Relaxed structures from a DFT study of a free-standing (100) film of 6 cation layers cut from brookite (Pbca) TiO2; indexed on a 9.2 × 5.4 × 5.1 Å cell, with 1 × (O replaced by 2 F) on each face per 28 Å² cell

They can include metastable forms, forms that only their symmetry keeps from distorting, and reference structures, such as a clean host or a free molecule. Many lattices were held, and may come from another functional. Learned potentials proposed many of the starting structures, and made any amorphous part.

A film (4 F, 22 O and 12 Ti atoms), relaxed in r2SCAN+rVV10:
38
Lattice="5.1229 0 0 0 5.4414 0 0 0 28" pbc="T T F"
F 2.65 4.864 7.003
O 0.27 0.872 7.28
F 2.82 2.067 7.347
Ti 1.801 0.488 8.13
Ti 4.42 1.949 8.417
O 3.507 0.782 9.38
O 0.976 1.898 9.399
O 4.214 3.545 9.471
O 1.604 4.636 9.51
Ti 0.694 3.282 10.573
Ti 3.242 4.812 10.646
O 2.38 3.318 11.533
O 4.909 4.841 11.55
O 2.374 0.592 11.897
O 4.931 2.125 11.897
Ti 0.709 0.539 12.822
Ti 3.283 2.152 12.831
O 4.174 0.809 13.92
O 1.61 1.908 13.916
O 3.499 3.53 14.08
O 0.94 4.629 14.084
Ti 1.841 3.259 15.178
Ti 4.39 4.872 15.169
O 0.176 3.313 16.103
O 2.742 4.845 16.103
O 2.764 2.12 16.45
O 0.17 0.597 16.467
Ti 1.856 0.561 17.427
Ti 4.431 2.092 17.354
O 3.459 0.824 18.529
O 0.947 1.915 18.49
O 4.166 3.502 18.62
O 1.574 4.618 18.601
Ti 3.253 4.67 19.583
Ti 0.749 3.209 19.87
O 2.281 3.593 20.72
F 4.853 4.787 20.653
F 5.024 2.143 20.997

A film (4 F, 22 O and 12 Ti atoms), relaxed in r2SCAN+rVV10:
38
Lattice="5.1229 0 0 0 5.4414 0 0 0 28" pbc="T T F"
F 2.32 4.724 7.009
F 0.26 0.935 7.161
O 2.881 1.943 7.286
Ti 1.945 0.609 8.116
Ti 4.306 2.055 8.374
O 3.536 0.756 9.339
O 0.963 1.922 9.302
O 4.175 3.543 9.457
O 1.608 4.668 9.562
Ti 0.717 3.291 10.514
Ti 3.199 4.828 10.683
O 2.376 3.302 11.527
O 4.906 4.824 11.545
O 2.375 0.603 11.89
O 4.93 2.114 11.871
Ti 0.685 0.54 12.804
Ti 3.301 2.165 12.83
O 4.176 0.816 13.911
O 1.611 1.915 13.907
O 3.502 3.54 14.071
O 0.941 4.638 14.078
Ti 1.835 3.263 15.156
Ti 4.394 4.879 15.176
O 0.174 3.324 16.096
O 2.745 4.858 16.096
O 2.764 2.133 16.443
O 0.17 0.61 16.461
Ti 1.858 0.574 17.418
Ti 4.427 2.105 17.351
O 3.459 0.838 18.523
O 0.946 1.928 18.484
O 4.165 3.516 18.615
O 1.573 4.632 18.595
Ti 3.25 4.683 19.579
Ti 0.748 3.221 19.863
F 4.851 4.799 20.648
O 2.279 3.605 20.714
F 5.024 2.155 20.991

A film (4 F, 22 O and 12 Ti atoms), relaxed in r2SCAN+rVV10:
38
Lattice="5.1229 0 0 0 5.4414 0 0 0 28" pbc="T T F"
F 4.881 3.453 7.014
F 2.827 1.792 7.165
O 0.324 0.79 7.29
Ti 4.511 2.123 8.119
Ti 1.747 0.677 8.381
O 3.529 0.813 9.308
O 0.978 1.979 9.344
O 1.619 4.632 9.464
O 4.173 3.507 9.568
Ti 3.285 4.885 10.516
Ti 0.634 3.344 10.694
O 4.943 4.871 11.534
O 2.348 3.352 11.552
O 2.377 0.618 11.877
O 4.936 2.128 11.897
Ti 3.239 2.177 12.78
Ti 0.747 0.549 12.865
O 4.177 0.811 13.912
O 1.621 1.911 13.917
O 3.505 3.526 14.083
O 0.949 4.626 14.088
Ti 4.379 4.888 15.136
Ti 1.887 3.259 15.22
O 0.19 3.309 16.103
O 2.749 4.819 16.123
O 2.778 2.085 16.448
O 0.184 0.566 16.466
Ti 4.493 2.093 17.307
Ti 1.841 0.552 17.484
O 0.953 1.93 18.432
O 3.507 0.805 18.536
O 4.148 3.458 18.657
O 1.597 4.624 18.692
Ti 3.379 4.76 19.619
Ti 0.615 3.314 19.881
O 4.803 4.647 20.71
F 2.299 3.646 20.836
F 0.246 1.984 20.986
